Relaxed crystal structures

CuGeAsS (Pmn21), relaxed in r2SCAN:
{"group": "Pmn2_1", "cell": {"a": 3.832, "b": 6.619, "c": 6.325}, "sites": [["Ge", "2a", 0, 0.0985, 0], ["As", "2a", 0, 0.1082, 0.3907], ["Cu", "2a", 0, 0.4376, 0.5417], ["S", "2a", 0, 0.4222, 0.9041]]}
